Relaxed structures: amorphous SiO2/HfO2 with an oxide layer of 75% Gd and 25% La

Each slab has the added oxide between SiO2 below and HfO2 above. Learned potentials melted, quenched and relaxed it. DFT then relaxed only its middle, for up to 12 steps.

A slab (Gd6Hf24La2O108Si24), relaxed in r2SCAN:
164
Lattice="10.5 0 0 0 10.5 0 0 0 29" pbc="T T F"
O 4.413 2.258 5.022
O 3.94 5.146 5.072
O 2.058 3.404 5.211
O 4.41 7.723 5.327
O 5.436 10.142 5.414
O 2.868 0.084 5.483
O 1.858 6.798 5.482
O 9.622 7.086 5.53
Si 3.628 3.621 5.556
O 0.536 1.276 5.72
O 7.02 7.79 5.688
Si 4.308 0.776 5.771
Si 3.434 6.524 5.808
O 0.703 9.109 5.901
Si 5.616 8.594 5.978
Si 0.883 2.815 6.14
O 10.113 3.799 6.052
O 7.891 5.193 6.161
Si 0.564 7.515 6.158
Si 1.424 10.497 6.22
Si 8.194 6.815 6.282
Si 8.693 3.921 6.825
O 8.135 2.381 6.873
O 3.928 3.719 7.145
O 4.317 1.161 7.363
O 3.536 6.479 7.418
O 5.439 8.671 7.594
O 1.507 2.741 7.657
O 1.609 0.13 7.841
O 0.491 7.145 7.755
O 6.822 0.281 7.891
O 8.406 7.182 7.862
Si 4.563 2.6 8.1
Si 7.302 1.797 8.157
O 6.127 2.892 8.197
O 8.848 4.271 8.386
Si 1.221 1.483 8.644
Si 6.03 9.64 8.745
Si 9.74 7.282 8.801
Si 3.44 6.098 8.974
O 2.195 5.073 9.318
O 3.595 2.602 9.42
O 8.079 1.761 9.54
O 4.526 5.051 9.666
O 6.93 8.703 9.702
O 5.021 10.452 9.725
O 9.862 8.607 9.751
O 9.665 6.111 9.896
O 3.525 7.459 9.888
Si 8.935 4.665 9.985
O 0.801 1.446 10.098
Si 3.25 4.056 10.152
O 7.406 4.858 10.655
O 9.735 3.762 11.04
Gd 9.394 1.503 11.197
Si 6.864 8.41 11.293
Si 4.973 10.498 11.344
Si 4.027 7.744 11.406
Si 9.762 8.524 11.4
O 2.839 3.886 11.64
O 5.631 7.366 11.593
O 8.281 7.843 11.775
O 3.887 9.329 11.756
O 0.511 7.641 11.916
O 6.416 9.849 11.957
O 4.76 1.323 12.149
O 9.701 9.963 12.09
Si 6.913 4.965 12.185
O 3.117 6.976 12.506
O 5.488 4.67 12.721
Si 1.547 7.261 13.092
O 8.109 5.264 13.185
O 9.084 2.041 13.269
Gd 10.14 3.995 13.479
Gd 3.263 4.558 13.621
O 1.261 5.821 13.695
O 1.582 3.141 14.006
O 1.665 8.555 14.068
La 4.885 0.699 14.349
La 9.037 0.004 14.549
O 2.552 0.544 14.77
O 6.471 7.653 15.084
O 9.422 8.155 15.078
O 4.098 2.771 15.188
Si 2.273 9.513 15.232
Gd 8.172 6.26 15.262
O 3.826 9.007 15.412
O 6.81 0.571 15.541
O 9.921 4.794 15.609
Hf 1.902 2.305 15.723
O 0.101 1.476 15.847
O 4.088 5.561 15.806
Hf 4.838 7.387 15.916
O 6.799 4.658 16.005
Hf 5.22 3.841 16.508
O 1.359 9.562 16.532
O 1.956 4.13 16.644
O 8.906 10.144 16.937
Gd 10.102 8.285 17.107
Hf 0.357 5.063 17.308
Hf 7.149 0.584 17.495
O 8.96 6.456 17.599
O 1.512 6.776 17.632
O 5.841 2.234 17.724
Hf 10.465 0.799 17.808
O 1.77 1.776 17.873
O 4.78 7.28 17.863
O 8.713 1.835 18.026
Hf 3.239 5.821 18.328
O 4.656 4.404 18.393
O 6.363 9.611 18.47
O 9.796 4.331 18.881
O 0.156 9.687 18.879
O 1.938 4.59 19.196
Hf 8.633 6.061 19.528
Hf 1.913 2.732 19.631
Hf 5.554 3.03 19.638
Hf 5.263 8.373 19.562
Gd 1.778 8.49 19.605
O 3.685 9.456 19.581
Hf 8.716 2.866 19.7
O 7.27 4.295 19.689
O 0.074 1.858 20.012
O 3.538 6.8 20.03
O 7.025 1.709 20.111
O 3.723 2.113 20.087
O 10.356 6.858 20.117
O 7.003 7.062 20.096
O 1.805 2.998 21.758
O 5.306 2.996 21.755
O 8.807 2.995 21.756
O 1.805 8.248 21.765
O 5.305 8.246 21.76
O 8.81 8.245 21.763
O 1.808 0.471 21.955
O 5.308 0.47 21.952
O 8.811 0.469 21.955
O 1.808 5.722 21.957
O 5.306 5.722 21.956
O 8.809 5.72 21.955
Hf 0.059 1.585 22.242
Hf 3.558 1.585 22.24
Hf 7.06 1.583 22.24
Hf 0.058 6.836 22.249
Hf 3.557 6.837 22.248
Hf 7.058 6.834 22.246
Hf 1.807 4.249 23.343
Hf 5.307 4.246 23.341
Hf 8.808 4.246 23.341
Hf 1.808 9.501 23.348
Hf 5.308 9.499 23.344
Hf 8.81 9.498 23.346
O 0.055 2.953 23.714
O 3.56 2.954 23.711
O 7.058 2.954 23.709
O 0.056 8.203 23.724
O 3.563 8.205 23.72
O 7.055 8.206 23.715
O 0.06 0.145 23.771
O 3.557 0.147 23.768
O 7.059 0.147 23.767
O 0.058 5.394 23.771
O 3.556 5.395 23.771
O 7.058 5.395 23.769

A slab (Gd6Hf24La2O108Si24), relaxed in r2SCAN:
164
Lattice="10.5 0 0 0 10.5 0 0 0 30" pbc="T T F"
O 0.461 9.756 5.483
O 0.655 1.933 5.588
O 9.621 7.134 5.678
O 3.019 0.403 5.916
O 9.746 4.379 5.982
Si 1.363 0.512 6.092
Si 9.87 8.713 6.176
O 8.379 9.39 6.166
Si 10.28 2.947 6.573
Si 9.252 5.818 6.626
O 5.738 10.232 6.595
O 7.651 5.815 7.031
O 3.642 8.702 7.034
Si 4.124 10.233 6.973
O 8.962 2.128 7.111
O 4.944 6.432 7.109
Si 7.14 9.61 7.223
O 2.16 6.698 7.572
O 0.056 8.493 7.629
O 1.25 0.537 7.709
Si 3.674 7.267 7.744
Si 6.43 6.566 7.824
O 0.745 3.134 7.888
O 6.796 8.162 7.887
O 10.139 5.967 7.982
Si 0.728 7.141 8.225
O 7.773 0.113 8.337
O 4.055 0.388 8.466
Si 8.644 1.46 8.563
Si 0.999 1.764 8.745
O 6.143 5.999 9.345
O 3.961 7.389 9.339
O 10.045 1.374 9.404
O 7.604 2.372 9.509
O 2.239 1.894 9.751
O 1.091 7.342 9.766
Si 3.688 1.126 9.855
O 4.897 2.18 9.971
Si 5.327 7.139 10.216
O 6.182 8.482 10.41
Si 6.408 2.024 10.575
O 6.643 0.493 10.997
O 3.551 0.19 11.177
Si 1.402 7.359 11.337
O 8.511 9.19 11.493
Si 6.887 9.487 11.488
O 5 6.575 11.679
O 2.103 8.724 11.789
O 6.231 2.921 11.928
O 2.35 6.146 11.87
O 10.434 7.284 11.981
Si 2.832 9.991 12.47
O 4.067 4.37 12.644
Si 3.796 5.964 12.607
Si 9.311 8.286 12.566
O 6.2 9.227 12.896
Si 5.019 3.112 13.027
O 1.545 0.375 13.147
O 3.906 1.931 13.276
O 8.325 7.316 13.344
O 10.084 9.126 13.744
O 3.68 9.608 13.762
O 4.05 6.686 14.006
O 7.591 0.653 14.094
Gd 1.827 2.566 14.074
Gd 6.224 7.419 14.16
Si 0.565 10.23 14.361
Gd 5.456 0.415 14.504
O 5.762 3.06 14.463
O 7.246 5.466 14.576
O 10.207 1.108 14.683
O 0.414 4.273 14.665
O 1.378 6.729 15.047
Si 8.588 1.094 15.212
Gd 9.258 6.502 15.2
O 2.936 4.297 15.287
Si 1.566 5.191 15.44
O 8.413 2.685 15.605
O 1.374 9.725 15.639
O 5.631 9.058 15.711
Hf 6.929 4.037 15.771
La 3.26 8.123 15.857
O 7.773 7.774 16.093
O 1.787 2.172 16.236
O 4.706 1.196 16.534
O 8.545 0.321 16.61
Hf 3.668 2.918 16.846
Gd 10.197 3.303 16.834
O 8.558 5.025 16.813
O 5.231 6.986 16.758
O 5.404 3.995 17.046
O 1.036 5.101 16.978
Si 6.439 8.139 16.972
La 1.432 0.171 17.968
O 3.48 9.431 18.085
O 6.547 9.411 18.101
O 10.053 1.721 18.434
O 3.055 4.179 18.383
O 10.005 9.524 18.445
O 3.342 1.689 18.53
O 3.004 6.832 18.542
O 6.953 7.079 18.456
Hf 4.935 0.339 18.59
Hf 8.459 0.311 18.619
O 6.691 1.467 18.626
Gd 5 5.586 18.638
O 10.306 6.885 18.603
Hf 8.552 5.783 18.766
O 10.033 4.324 18.965
Hf 1.437 5.563 18.988
O 7.268 4.405 19.299
Hf 3.234 8.247 19.994
O 1.537 9.298 20.006
Hf 3.209 2.942 20.141
Hf 6.666 8.275 20.136
Hf 10.242 8.315 20.054
O 4.974 9.425 20.144
Hf 6.559 2.789 20.156
Hf 10.39 2.754 20.195
O 4.904 3.991 20.245
O 8.3 9.465 20.216
O 1.529 4.103 20.404
O 4.903 1.498 20.527
O 1.464 1.578 20.533
O 8.499 1.812 20.525
O 5.002 6.92 20.526
O 8.481 6.845 20.56
O 1.44 6.852 20.601
O 3.209 2.772 22.211
O 6.711 2.773 22.211
O 10.212 2.771 22.214
O 3.212 8.022 22.209
O 6.714 8.024 22.208
O 10.214 8.024 22.207
O 3.211 0.245 22.404
O 6.713 0.247 22.405
O 10.211 0.244 22.407
O 3.212 5.496 22.407
O 6.709 5.495 22.406
O 10.209 5.495 22.408
Hf 1.461 1.359 22.695
Hf 4.962 1.36 22.693
Hf 8.463 1.36 22.697
Hf 1.46 6.609 22.691
Hf 4.961 6.611 22.692
Hf 8.459 6.609 22.694
Hf 3.21 4.023 23.796
Hf 6.708 4.023 23.796
Hf 10.21 4.023 23.797
Hf 3.211 9.273 23.793
Hf 6.712 9.274 23.793
Hf 10.211 9.271 23.795
O 1.461 2.727 24.168
O 4.96 2.727 24.166
O 8.462 2.728 24.168
O 1.46 5.169 24.219
O 4.96 5.169 24.22
O 8.457 5.169 24.222
O 1.46 7.977 24.163
O 4.963 7.979 24.164
O 8.461 7.978 24.165
O 1.462 10.418 24.221
O 4.96 10.419 24.218
O 8.46 10.42 24.223

A slab (Gd6Hf24La2O108Si24), relaxed in r2SCAN:
164
Lattice="10.5 0 0 0 10.5 0 0 0 29" pbc="T T F"
O 3.448 8.718 5.08
O 0.634 7.739 5.234
O 6.03 9.548 5.209
O 8.596 8.468 5.568
O 4.009 0.845 5.676
O 7.993 0.663 5.841
Si 2.166 7.961 5.805
Si 4.506 9.771 5.791
O 9.42 3.087 5.959
O 2.666 6.396 6.032
Si 7.485 9.611 5.982
O 3.148 3.468 6.143
O 9.349 5.873 6.051
Si 9.773 7.464 6.124
O 10.472 0.589 6.225
Si 9.185 1.55 6.519
Si 3.411 1.947 6.738
Si 2.521 4.906 6.739
Si 9.834 4.478 6.764
O 0.948 4.583 6.913
O 1.863 9.152 6.92
Si 1.078 0.036 7.281
O 2.069 1.305 7.396
O 4.611 9.432 7.388
O 7.209 9.273 7.545
O 10.144 7.732 7.7
O 4.399 2.02 8.036
O 8.902 1.745 8.119
O 3.348 5.159 8.097
O 9.188 4.302 8.253
Si 5.838 8.989 8.343
O 0.243 10.16 8.621
O 5.655 7.423 8.731
Si 10.162 8.687 9.021
Si 9.509 2.911 9.11
O 0.645 2.683 9.276
O 5.403 10.246 9.448
Si 4.619 1.258 9.494
O 8.643 8.601 9.63
Si 3.227 5.46 9.66
O 2.385 6.832 9.728
O 6.978 5.219 9.961
Si 6.007 6.465 10.033
O 3.006 1.453 10.079
Si 1.858 2.565 10.35
O 2.49 4.169 10.439
O 0.471 8.28 10.359
O 5.495 2.174 10.452
O 4.576 5.779 10.499
O 8.874 2.838 10.569
Si 1.87 7.739 10.981
O 6.616 7.637 11.062
Si 8.203 8.013 11.056
Gd 6.947 3.448 11.287
O 2.814 9.046 11.338
O 8.91 6.625 11.587
O 1.156 2.47 11.846
O 8.606 9.165 12.167
O 1.704 6.766 12.25
Gd 1.707 4.612 12.645
Si 2.763 9.775 12.808
Gd 10.238 0.922 12.918
Si 8.386 6.01 12.991
O 3.323 0.769 13.063
O 7.284 4.856 13.118
O 8.162 1.437 13.165
O 1.169 9.771 13.239
O 3.534 3.948 13.552
O 9.746 5.293 13.617
Si 8.192 8.918 13.739
O 5.822 2.044 13.931
O 7.877 7.317 13.877
O 3.391 8.74 13.894
O 6.758 9.759 13.919
Si 7.018 0.968 14.199
Hf 3.892 2.076 14.491
O 9.354 9.448 14.689
O 1.399 5.71 14.795
Si 10.355 5.422 15.142
O 5.436 6.267 15.07
La 1.238 8.298 15.134
O 10.39 1.338 15.152
Gd 5.118 8.489 15.17
O 2.041 2.846 15.303
Gd 3.465 5.308 15.447
La 6.675 4.519 15.54
O 7.375 0.887 15.741
O 4.247 0.398 15.778
O 10.082 3.921 15.781
O 9.764 6.725 15.835
Si 0.602 2.56 15.891
O 4.587 3.481 16.06
O 3.307 7.534 16.266
Gd 9.017 0.106 16.88
O 8.101 8.61 17.412
O 0.525 2.362 17.511
O 8.112 5.301 17.521
O 0.339 8.694 17.454
O 5.463 8.805 17.517
O 8.412 2.169 17.708
O 3 5.268 17.701
Hf 4.471 0.234 17.764
O 5.439 5.436 17.774
O 5.65 1.976 17.883
O 0.209 5.419 17.88
Hf 9.401 7.139 17.891
Hf 4.097 7.198 18.115
O 3.119 1.679 18.171
Hf 4.245 3.548 18.179
Hf 9.391 3.799 18.153
O 3.078 9.379 18.372
O 8.015 0.066 19.108
Hf 6.894 8.876 19.117
Hf 1.383 8.859 19.217
Hf 7.057 1.847 19.257
Hf 1.517 2.022 19.29
Hf 1.622 5.385 19.26
Hf 6.816 5.435 19.264
O 2.633 7.131 19.438
O 7.99 7.107 19.415
O 5.518 0.072 19.644
O 0.611 0.209 19.638
O 2.72 3.676 19.575
O 8.003 3.758 19.606
O 0.203 3.606 19.736
O 0.131 7.226 19.673
O 5.461 7.208 19.696
O 5.477 3.732 19.751
O 1.403 1.922 21.359
O 6.653 1.912 21.36
O 1.405 5.41 21.354
O 6.654 5.414 21.357
O 1.405 8.913 21.358
O 6.655 8.908 21.36
O 9.379 5.414 21.547
O 4.128 1.911 21.553
O 9.376 1.916 21.55
O 4.13 5.411 21.55
O 4.129 8.91 21.55
O 9.381 8.916 21.553
Hf 5.244 0.161 21.844
Hf 10.493 0.167 21.843
Hf 5.244 3.662 21.843
Hf 10.496 3.665 21.84
Hf 5.247 7.16 21.843
Hf 10.496 7.162 21.838
Hf 2.659 1.913 22.942
Hf 7.91 1.913 22.943
Hf 2.66 5.41 22.939
Hf 7.913 5.412 22.941
Hf 2.661 8.91 22.941
Hf 7.911 8.911 22.942
O 1.367 0.168 23.312
O 6.616 0.162 23.313
O 1.368 3.668 23.316
O 6.619 3.665 23.313
O 1.369 7.162 23.31
O 6.62 7.163 23.317
O 3.807 0.159 23.366
O 9.057 0.164 23.368
O 3.809 3.661 23.367
O 9.06 3.663 23.366
O 3.809 7.16 23.367
O 9.061 7.161 23.363

A slab (Gd6Hf24La2O108Si24), relaxed in r2SCAN:
164
Lattice="10.5 0 0 0 10.5 0 0 0 29" pbc="T T F"
O 0.962 0.732 5.146
O 6.463 9.793 5.093
O 8.982 10.395 5.153
O 8.366 7.775 5.33
O 3.79 0.089 5.374
O 9.45 2.54 5.394
O 7.145 3.904 5.473
O 9.337 5.275 5.703
Si 7.912 9.303 5.671
Si 9.97 1.032 5.754
O 4.889 5.607 5.777
O 4.597 8.189 5.821
Si 5.062 9.721 5.931
Si 2.286 0.317 6.01
O 4.737 3.018 6.016
Si 8.681 3.822 6.041
Si 5.747 4.28 6.208
Si 9.066 6.73 6.385
Si 4.341 6.861 6.681
O 0.046 7.358 6.715
O 1.889 9.407 6.722
O 2.49 1.681 6.884
O 2.732 6.909 7.027
Si 3.699 2.698 7.206
Si 1.471 7.931 7.279
O 7.829 9.237 7.305
O 9.979 0.842 7.37
O 5.452 10.163 7.47
O 8.011 6.479 7.645
O 8.748 3.639 7.661
O 3.157 4.156 7.746
O 6.177 4.528 7.759
O 5.326 6.929 7.991
O 4.516 2.015 8.425
O 0.675 4.201 8.385
Si 6.609 5.971 8.366
Si 6.807 9.943 8.36
O 1.153 7.963 8.821
Si 9.505 0.734 8.932
Si 9.734 3.675 8.952
Si 2.153 4.361 9.026
O 7.85 0.491 9.059
O 9.802 2.184 9.575
O 6.225 8.932 9.591
O 2.263 5.772 9.849
O 7.16 6.063 9.846
O 3.495 8.14 9.77
O 10.369 10.135 9.769
Si 4.198 2.69 9.959
O 2.594 3.12 9.977
Si 2.076 7.378 9.985
O 9.254 4.606 10.186
O 4.894 4.162 10.338
Si 4.944 8.227 10.46
Si 8.162 5.472 11.007
O 4.561 1.666 11.092
O 5.219 6.73 11.094
O 1.194 7.949 11.222
Si 0.344 9.417 11.18
Si 5.454 5.135 11.511
O 4.909 9.191 11.739
O 7 4.671 11.836
O 8.763 6.586 11.973
O 9.55 9.147 12.046
O 1.418 10.35 12
La 7.312 8.844 12.358
Gd 4.528 0.492 12.82
O 4.777 5 12.995
O 6.605 0.303 13.365
Si 1.35 10.318 13.647
O 0.743 3.703 13.798
Gd 9.944 7.203 13.849
O 5.649 7.44 13.944
O 0.271 0.952 14.027
O 2.856 -0.001 14.227
Si 4.932 6.018 14.291
O 0.903 8.883 14.288
Si 10.479 2.477 14.515
O 8.412 8.812 14.452
O 8.862 2.512 14.671
O 3.401 6.165 14.818
O 8.588 6.042 15.074
Gd 7.654 0.544 15.235
Gd 1.961 4.495 15.477
O 5.832 5.473 15.558
Gd 7.774 4.138 15.745
Gd 7.131 7.565 15.667
La 2.699 8.272 15.715
O 0.781 6.235 15.824
O 0.636 2.584 16.011
O 6.133 9.639 16.146
O 6.45 2.21 16.213
O 9.216 0.652 17.637
O 9.334 4.247 17.596
O 4.126 7.384 17.605
O 3.205 9.572 17.599
O 4.112 4.248 17.653
O 1.392 4.308 17.716
O 9.294 7.828 17.734
O 1.289 7.931 17.681
O 1.268 0.689 17.815
O 6.739 4.391 17.769
O 6.56 7.571 17.83
Hf 5.479 2.662 17.916
Hf 0.244 6.108 17.877
Hf 5.263 9.357 17.884
O 4.719 0.849 18.049
Hf 0.296 2.496 17.998
Hf 5.421 5.897 18.193
Hf 0.18 9.554 18.226
Hf 2.92 0.617 19.15
O 6.947 9.662 19.132
O 7.012 2.398 19.216
Hf 2.803 7.877 19.218
Hf 8.125 0.755 19.33
Hf 2.824 4.238 19.291
Hf 8.149 4.288 19.272
O 1.713 6.109 19.327
Hf 8.013 7.741 19.282
O 1.797 2.465 19.369
O 6.952 5.972 19.632
O 9.481 5.989 19.622
O 9.52 2.518 19.679
O 4.264 2.676 19.732
O 1.607 9.508 19.681
O 4.213 5.933 19.765
O 4.252 9.372 19.799
O 9.418 9.514 19.775
O 3.088 0.75 21.383
O 8.341 0.755 21.369
O 3.089 4.239 21.39
O 8.341 4.251 21.369
O 3.091 7.737 21.383
O 8.343 7.749 21.366
O 0.366 0.751 21.579
O 5.611 0.751 21.567
O 0.366 4.249 21.582
O 5.613 4.249 21.572
O 5.615 7.747 21.563
O 0.369 7.752 21.574
Hf 4.494 2.499 21.869
Hf 9.75 2.501 21.861
Hf 4.496 5.997 21.868
Hf 9.752 6.001 21.857
Hf 4.498 9.498 21.86
Hf 9.753 9.501 21.858
Hf 7.084 7.751 22.949
Hf 1.833 0.747 22.97
Hf 7.082 0.752 22.952
Hf 1.831 4.246 22.974
Hf 7.085 4.252 22.954
Hf 1.833 7.747 22.968
O 3.125 2.492 23.347
O 8.372 2.505 23.326
O 3.124 5.996 23.342
O 8.373 6.005 23.321
O 3.125 9.493 23.331
O 8.372 9.502 23.319
O 0.681 2.499 23.398
O 5.933 2.501 23.388
O 0.681 6.002 23.394
O 5.934 6.005 23.388
O 0.682 9.499 23.395
O 5.933 9.501 23.382

A slab (Gd6Hf24La2O108Si24), relaxed in r2SCAN:
164
Lattice="10.5 0 0 0 10.5 0 0 0 30" pbc="T T F"
O 3.967 4.629 5.454
O 3.258 1.998 5.689
O 1.226 3.705 5.745
O 4.621 7.228 5.787
Si 2.859 3.557 6.049
O 6.643 5.344 6.117
Si 5.016 5.669 6.201
O 9.648 1.973 6.517
O 9.304 4.615 6.497
O 6.356 9.007 6.451
O 3.869 9.921 6.506
O 8.404 7.239 6.555
Si 10.417 3.417 6.728
Si 4.815 8.59 6.721
O 8.76 9.915 6.678
Si 3.644 0.997 6.936
Si 8.084 5.656 6.882
Si 7.81 8.662 7.083
Si 8.967 0.831 7.466
O 5.014 1.647 7.524
O 2.965 3.715 7.66
O 4.716 5.544 7.779
O 7.546 1.38 8.024
O 2.458 1.23 8.078
O 0.539 3.223 8.246
O 4.599 8.04 8.25
O 2.336 6.853 8.434
O 8.011 5.58 8.51
Si 2.073 2.758 8.612
Si 6.07 1.26 8.671
Si 3.93 6.607 8.676
O 7.625 8.585 8.716
O 9.85 0.458 8.76
O 5.637 10.237 9.04
O 10.43 6.488 9.234
O 0.984 8.976 9.326
Si 1.221 7.404 9.476
Si 8.97 6.028 9.773
Si 6.629 9.219 9.846
O 5.922 2.364 9.852
Si 0.184 10.252 9.981
O 2.475 3.14 10.097
O 4.094 6.085 10.201
O 7.506 10.282 10.627
O 1.304 0.733 10.702
O 8.471 7.216 10.854
O 5.856 8.197 10.851
O 1.815 7.175 10.998
O 9.264 5.024 11.067
O 8.879 1.996 11.162
O 9.996 9.633 11.35
Si 5.923 2.787 11.393
Si 3.132 6.37 11.462
Si 2.926 3.381 11.587
Si 7.88 0.945 11.659
O 4.42 3.046 11.902
O 6.815 4.019 11.865
O 2.603 4.918 12.037
Si 8.94 6.297 12.148
Si 1.432 0.886 12.322
O 6.442 1.541 12.294
Si 5.116 8.496 12.287
O 4.673 9.999 12.377
O 3.947 7.285 12.528
O 1.976 2.473 12.563
Si 9.694 10.062 12.924
O 8.145 0.009 13.021
O 10.262 6.463 13.022
O 0.013 0.986 13.131
O 7.68 5.966 13.144
O 2.182 10.323 13.247
Si 7.407 4.338 13.355
Gd 0.514 4.317 13.535
O 6.023 8.314 13.652
O 8.782 3.72 13.945
O 10.016 8.985 13.998
Gd 6.011 0.091 14.086
Gd 1.369 7.972 14.182
O 6.17 4.255 14.406
O 1.837 5.759 14.546
La 5.882 6.55 15.111
O 0.739 3.001 15.238
La 2.103 1.118 15.415
O 7.291 1.4 15.419
O 4.459 1.009 15.469
Gd 9.171 2.359 15.932
O 2.113 9.334 16.009
Gd 5.731 2.759 16.063
O 7.794 6.815 16.096
O 3.861 7.357 16.101
O 0.382 7.563 16.243
O 10.393 0.475 16.627
Gd 2.301 5.752 16.586
O 7.606 3.8 16.899
O 4.01 4.217 16.856
Hf 9.397 6.559 17.055
O 0.197 4.952 17.339
Hf 3.606 8.813 17.43
Hf 0.593 9.425 17.521
O 2.376 10.396 18.162
O 2.197 7.724 18.298
O 5.328 8.199 18.312
O 9.601 8.091 18.383
O 5.734 2.583 18.473
O 2.24 2.645 18.581
O 9.333 2.854 18.649
Hf 4.065 3.848 18.823
Hf 7.442 3.977 18.806
O 8.412 5.742 18.89
Hf 0.644 3.946 19.032
O 2.554 5.158 19.11
O 5.651 5.193 19.265
O 0.291 0.212 19.546
O 7.513 0.394 19.813
Hf 2.24 1.064 19.855
Hf 5.708 7.125 19.882
O 4.118 0.244 19.997
Hf 5.755 1.3 20.126
Hf 9.23 1.35 20.075
O 0.303 5.592 20.14
Hf 2.054 6.838 20.126
Hf 9.306 7.08 20.121
O 0.511 2.616 20.6
O 4.065 2.774 20.561
O 7.467 2.858 20.559
O 3.908 7.624 20.577
O 7.46 7.829 20.561
O 0.534 8.071 20.62
O 2.234 1.479 22.204
O 5.731 1.481 22.203
O 9.229 1.479 22.2
O 2.234 6.729 22.203
O 5.727 6.73 22.204
O 9.232 6.728 22.2
O 2.235 4.006 22.395
O 5.729 4.007 22.397
O 9.233 4.004 22.395
O 2.235 9.256 22.396
O 5.73 9.258 22.394
O 9.232 9.256 22.395
Hf 0.484 2.89 22.683
Hf 3.982 2.889 22.687
Hf 7.481 2.89 22.684
Hf 0.482 8.142 22.681
Hf 3.982 8.139 22.685
Hf 7.481 8.142 22.684
Hf 2.235 0.225 23.787
Hf 5.733 0.227 23.786
Hf 9.233 0.229 23.784
Hf 2.234 5.476 23.786
Hf 5.731 5.475 23.788
Hf 9.233 5.476 23.783
O 0.478 1.522 24.157
O 3.986 1.52 24.163
O 7.484 1.52 24.159
O 0.485 4.328 24.21
O 3.98 4.326 24.218
O 7.481 4.326 24.21
O 0.479 6.77 24.153
O 3.982 6.769 24.16
O 7.484 6.767 24.154
O 0.485 9.58 24.208
O 3.983 9.577 24.213
O 7.481 9.578 24.21

A slab (Gd6Hf24La2O108Si24), relaxed in r2SCAN:
164
Lattice="10.5 0 0 0 10.5 0 0 0 30" pbc="T T F"
O 2.502 4.258 5.335
O 5.231 5.897 5.558
O 10.445 3.09 5.754
Si 3.899 4.96 5.985
O 7.493 2.953 6.179
O 7.966 6.501 6.214
Si 1.437 3.488 6.349
O 4.702 3.563 6.313
Si 9.06 3.06 6.694
Si 6.396 6.218 6.702
O 0.376 6.528 6.727
O 2.119 2.193 7.013
O 3.147 6.063 6.958
Si 6.14 3.351 7.062
Si 9.309 6.097 7.097
O 9.16 4.525 7.339
O 6.425 4.864 7.639
Si 1.668 5.991 7.648
O 5.918 7.503 7.557
O 9.197 1.808 7.728
O 1.319 4.409 7.708
O 5.834 2.175 8.131
O 5.696 10.062 8.296
O 3.481 0.656 8.377
O 9.209 6.753 8.546
Si 2.323 1.757 8.565
Si 6.169 8.598 8.717
Si 5.029 0.92 8.796
O 7.749 8.847 8.908
O 0.892 1.212 9.087
O 1.892 6.64 9.128
Si 9.854 1.72 9.21
Si 9.1 8.127 9.371
O 0.027 8.958 9.401
O 3.077 2.741 9.705
O 9.78 3.186 9.9
O 5.315 8.274 9.999
O 9.014 0.689 10.093
O 5.152 1.233 10.395
O 7.809 4.906 10.579
O 5.303 3.915 10.664
O 10.476 5.473 10.724
Si 1.405 6.24 10.669
Si 4.323 2.646 10.792
Si 9.319 4.337 10.929
O 9.073 8.107 11.039
Si 0.12 8.765 11.054
Si 6.387 4.89 11.403
O 1.265 7.695 11.365
Gd 7.498 0.16 11.476
O 5.73 6.33 11.562
Si 5.314 7.882 11.564
O 2.415 5.431 11.679
O 3.895 8.187 12.191
O 0.309 9.866 12.228
O 7.23 2.023 12.331
O 3.869 2.395 12.3
O 6.475 8.758 12.287
O 9.191 3.806 12.47
O 6.693 4.479 12.94
Si 7.771 3.269 13.191
Si 2.184 5.342 13.302
O 8.531 10.169 13.505
O 0.815 6.088 13.683
Si 10.067 9.581 13.705
Si 3.361 2.499 13.83
O 2.258 3.764 13.796
O 9.921 7.995 13.9
La 3.117 9.158 13.976
O 2.829 1.072 14.327
O 3.338 6.005 14.278
Gd 7.245 8.253 14.356
O 7.89 2.898 14.732
O 4.423 3.07 14.938
Si 10.214 6.49 14.886
O 0.298 10.371 14.891
O 5.196 8.97 14.982
O 8.57 6.578 15.26
Gd 8.784 1.107 15.466
O 10.438 4.919 15.569
Hf 3.617 4.722 15.801
O 8.276 9.324 16.075
O 10.477 2.293 16.219
O 0.228 7.326 16.28
O 2.643 9.007 16.35
Si 0.48 3.783 16.52
O 2.155 3.538 16.575
La 1.976 0.917 16.699
O 6.628 7.21 16.884
O 5.197 4.634 16.993
Hf 8.69 7.69 17.076
Gd 5.004 9.131 17.13
O 4.33 0.697 17.218
O 2.677 5.96 17.266
O 7.652 1.197 17.368
Gd 5.774 2.319 17.444
Hf 1.755 7.745 17.582
O 0.305 4.187 18.102
Hf 6.527 5.626 18.132
O 8.556 5.916 18.199
O 0.13 8.742 18.524
O 0.563 1.113 18.732
O 3.536 8.259 18.656
O 7.776 8.697 18.73
Gd 9.013 0.097 18.765
O 7.123 3.766 18.801
O 3.674 3.167 18.966
Hf 2.4 4.723 18.953
O 0.931 6.427 19.38
Hf 9.789 5.144 19.593
O 5.872 1.411 19.777
O 6.031 6.638 19.757
O 3.432 5.835 20.146
O 8.988 1.482 20.413
Hf 0.601 1.98 20.51
Hf 7.341 2.71 20.486
O 1.247 3.891 20.45
Hf 3.965 7.685 20.495
Hf 7.401 7.941 20.515
Hf 0.258 8.049 20.495
Hf 4.19 2.161 20.554
O 9.138 6.734 20.648
O 2.389 1.294 20.838
O 8.977 3.981 20.98
O 2.14 8.649 20.986
O 5.622 8.889 21.006
O 9.147 9.237 20.974
O 5.567 3.606 21.112
O 0.359 2.591 22.638
O 3.857 2.591 22.638
O 7.359 2.593 22.637
O 0.36 7.841 22.64
O 3.858 7.841 22.641
O 7.362 7.842 22.64
O 0.365 5.118 22.835
O 3.863 5.117 22.834
O 7.364 5.12 22.832
O 0.363 10.367 22.834
O 3.862 10.367 22.834
O 7.363 10.368 22.831
Hf 2.113 4.003 23.124
Hf 5.613 4.004 23.122
Hf 9.113 4.005 23.122
Hf 2.112 9.253 23.126
Hf 5.612 9.255 23.123
Hf 9.112 9.254 23.124
Hf 0.363 1.34 24.222
Hf 3.863 1.34 24.222
Hf 7.364 1.341 24.221
Hf 0.365 6.589 24.224
Hf 3.865 6.588 24.224
Hf 7.365 6.589 24.224
O 2.114 0.192 24.648
O 5.615 0.193 24.647
O 9.113 0.192 24.648
O 2.109 2.633 24.597
O 5.61 2.634 24.593
O 9.11 2.634 24.593
O 2.116 5.441 24.649
O 5.616 5.442 24.648
O 9.114 5.443 24.648
O 2.11 7.883 24.599
O 5.611 7.884 24.596
O 9.113 7.884 24.597
